Relaxed surfaces of Pd2Ge (P-62m)

Miller indices refer to the conventional cell with roughly a = 6.7 Å, c = 3.4 Å. A slab's termination, or an adsorbate's site, needn't be the most stable one. Unless it was free, the lattice is the bulk crystal's, which may come from another functional.

A (11-21) slab (15 Ge and 30 Pd atoms), relaxed in r2SCAN with the first 13 atoms held:
45
Lattice="7.5396 0 0 -1.3136 7.4243 0 0 0 25.1658" pbc="T T F"
Ge 6.226 1.431 10.769
Ge 0.324 6.38 10.769
Ge 4.094 4.882 11.978
Pd 2.487 2.966 12.06
Pd 0.665 0.794 12.495
Pd 6.488 5.337 12.542
Pd 4.124 7.319 12.542
Pd 5.254 2.73 12.929
Pd 1.773 5.649 12.929
Ge 3.275 0.908 13.188
Ge 0.324 3.383 13.188
Ge 5.731 6.834 14.397
Pd 4.124 4.918 14.48
Ge 0.721 0.86 7.144
Pd 5.405 6.445 7.341
Pd 3.088 1.402 7.696
Pd 0.843 3.285 7.696
Pd 3.611 4.306 7.788
Pd 5.975 1.603 8.226
Ge 6.185 4.27 8.175
Pd 0.537 6.162 8.226
Ge 3.127 6.834 8.175
Ge 2.466 2.941 9.543
Pd 0.861 1.027 9.662
Pd 4.89 3.406 10.139
Pd 2.502 5.408 10.139
Pd 5.271 6.286 10.112
Pd 3.657 0.796 10.464
Pd 0.147 3.74 10.464
Pd 2.312 2.757 14.854
Pd 7.135 1.846 15.016
Pd 0.574 7.348 15.016
Pd 4.75 0.204 15.256
Pd -0.626 4.713 15.256
Ge 4.848 2.808 15.613
Ge 1.921 5.263 15.613
Pd 5.581 6.655 16.939
Ge 0.942 1.123 17.206
Pd 3.321 1.603 17.242
Pd 1 3.549 17.242
Pd 3.76 4.484 17.31
Pd 6.11 1.959 17.639
Pd 0.864 6.357 17.639
Ge 6.323 4.454 17.798
Ge 3.284 7.002 17.798

A (30-32) slab (27 Ge and 54 Pd atoms), relaxed in r2SCAN:
81
Lattice="6.6708 0 0 0 15.6402 0 0 0 25.1795" pbc="T T F"
Ge 6.647 1.321 7.314
Pd 4.65 12.079 7.407
Pd 5.838 14.675 7.364
Ge 3.436 14.407 7.506
Pd 4.065 1.255 7.587
Ge 3.394 4.012 7.644
Pd 5.085 9.148 7.592
Pd 5.81 3.62 7.755
Pd 4.47 6.251 7.855
Ge 3.142 10.313 8.391
Pd 1.416 5.299 8.542
Ge 6.65 7.499 8.535
Pd 2.378 8.012 8.495
Pd 1.752 2.464 8.634
Pd 0.657 10.288 8.7
Ge 6.654 12.777 8.727
Pd 1.499 15.314 8.744
Pd 2.396 12.649 8.983
Pd 5.859 1.146 9.744
Pd 4.73 14.142 9.846
Ge 3.331 0.971 10.002
Ge 0.036 3.513 10.027
Ge 3.31 6.244 10.044
Pd 5.023 11.268 10.01
Pd 4.08 3.397 10.125
Pd 4.667 8.435 10.233
Pd 5.797 5.806 10.261
Pd 2.462 10.166 10.89
Pd 1.238 7.576 11.018
Ge 0.007 9.905 11.209
Pd 1.83 4.696 11.324
Pd 0.68 12.473 11.307
Ge 3.298 12.47 11.334
Ge 0.013 15.13 11.319
Pd 2.436 14.805 11.476
Pd 1.319 1.818 11.576
Pd 4.576 0.992 12.329
Pd 5.824 3.585 12.353
Ge 3.361 8.522 12.505
Ge 0.02 5.92 12.59
Pd 4.072 5.92 12.59
Pd 5.08 13.74 12.59
Ge 3.361 3.318 12.674
Pd 5.824 8.256 12.826
Pd 4.576 10.848 12.85
Pd 1.319 10.023 13.603
Pd 2.436 12.676 13.703
Ge 3.298 15.01 13.845
Pd 1.83 7.145 13.855
Ge 0.013 12.351 13.86
Pd 0.68 15.008 13.873
Ge 0.007 1.936 13.97
Pd 1.238 4.265 14.161
Pd 2.462 1.675 14.29
Pd 4.667 3.405 14.947
Pd 5.797 6.035 14.919
Ge 3.31 5.597 15.135
Pd 4.08 8.444 15.055
Pd 5.023 0.573 15.169
Ge 0.036 8.328 15.153
Ge 3.331 10.87 15.177
Pd 4.73 13.339 15.333
Pd 5.859 10.695 15.435
Pd 2.396 14.832 16.196
Pd 1.499 12.167 16.435
Pd 0.657 1.553 16.479
Pd 1.752 9.377 16.546
Ge 6.654 14.704 16.453
Ge 6.65 4.342 16.644
Pd 1.416 6.541 16.638
Pd 2.378 3.829 16.685
Ge 3.142 1.528 16.789
Pd 4.47 5.59 17.325
Pd 5.81 8.221 17.424
Ge 3.394 7.828 17.535
Pd 5.085 2.692 17.588
Pd 4.065 10.586 17.593
Ge 3.436 13.074 17.674
Pd 5.838 12.806 17.816
Pd 4.65 15.402 17.773
Ge 6.647 10.519 17.865

A (10-11) slab (12 Ge and 24 Pd atoms), relaxed in r2SCAN with the first 14 atoms held:
36
Lattice="6.6708 0 0 3.3354 6.7617 0 0 0 25.9675" pbc="T T F"
Pd 5.78 0.508 10.944
Ge 3.335 0.181 11.143
Pd 4.048 2.739 11.643
Ge 6.671 2.739 11.643
Ge 3.335 5.297 12.143
Pd 5.78 4.97 12.342
Pd 1.311 0.798 12.823
Pd 8.452 3.652 13.144
Pd 7.982 6.505 13.465
Pd 5.78 2.334 13.946
Ge 3.335 2.006 14.145
Pd 4.048 4.565 14.645
Ge 6.671 4.565 14.645
Ge 6.671 0.361 15.145
Pd 1.816 0.205 7.397
Pd 8.007 3.02 7.727
Ge 6.686 5.263 8.215
Pd 9.115 5.574 8.168
Ge 6.529 1.086 8.457
Pd 4.048 1.011 8.729
Ge 3.332 3.492 9.16
Pd 5.747 3.25 9.357
Pd 4.657 5.765 9.885
Pd 1.733 1.79 10.161
Pd 7.971 4.666 10.51
Pd 2.494 0.056 15.411
Pd 1.316 2.645 15.76
Pd 8.43 5.469 16.107
Pd 4.796 1.442 16.618
Pd 5.727 4.09 16.94
Ge 3.34 3.816 17.127
Pd 4.023 6.383 17.537
Ge 6.667 6.271 17.799
Pd 2.467 1.736 18.113
Ge 6.721 2.048 18.071
Pd 7.963 4.26 18.535

A (20-21) slab (15 Ge and 30 Pd atoms), relaxed in r2SCAN with the first 16 atoms held:
45
Lattice="6.6708 0 0 3.3354 9.0972 0 0 0 24.7978" pbc="T T F"
Pd 8.452 8.143 10.964
Pd 7.982 5.343 11.603
Ge 6.671 2.983 11.708
Pd 2.445 2.739 12.003
Pd 0.713 0.403 12.079
Ge 3.335 0.403 12.079
Pd 5.78 7.163 12.155
Ge 3.335 6.92 12.451
Pd 4.647 4.559 12.556
Pd 5.117 1.76 13.195
Pd 7.982 8.057 13.834
Ge 6.671 5.697 13.939
Pd 2.445 5.454 14.235
Ge 3.335 3.117 14.311
Pd 7.383 3.117 14.311
Pd 2.445 0.78 14.387
Ge 3.315 6.8 7.444
Pd 4.458 9.027 7.433
Ge 6.567 4.028 7.509
Pd 5.721 6.374 7.595
Pd 5.72 1.779 7.697
Pd 3.971 3.964 7.822
Ge 3.301 1.401 7.864
Pd 8.05 8.246 8.151
Pd 8.347 5.405 8.62
Pd 1.438 2.608 9.098
Ge 6.635 0.426 9.552
Ge 6.667 6.769 9.821
Pd 5.784 9.087 9.813
Pd 5.833 4.381 9.92
Pd 4.024 6.625 9.954
Ge 3.279 4.197 10.194
Pd 4.594 1.853 10.325
Ge 6.628 0.458 14.682
Pd 4.567 7.298 14.699
Pd 5.027 4.538 15.489
Pd 4.744 1.697 16.026
Ge 6.68 8.572 16.307
Pd 7.342 5.848 16.396
Pd 9.069 8.111 16.499
Pd 2.45 3.455 16.58
Ge 3.187 5.813 16.663
Pd 1.097 0.921 16.813
Ge 6.66 3.186 16.779
Pd 5.055 7.178 17.409
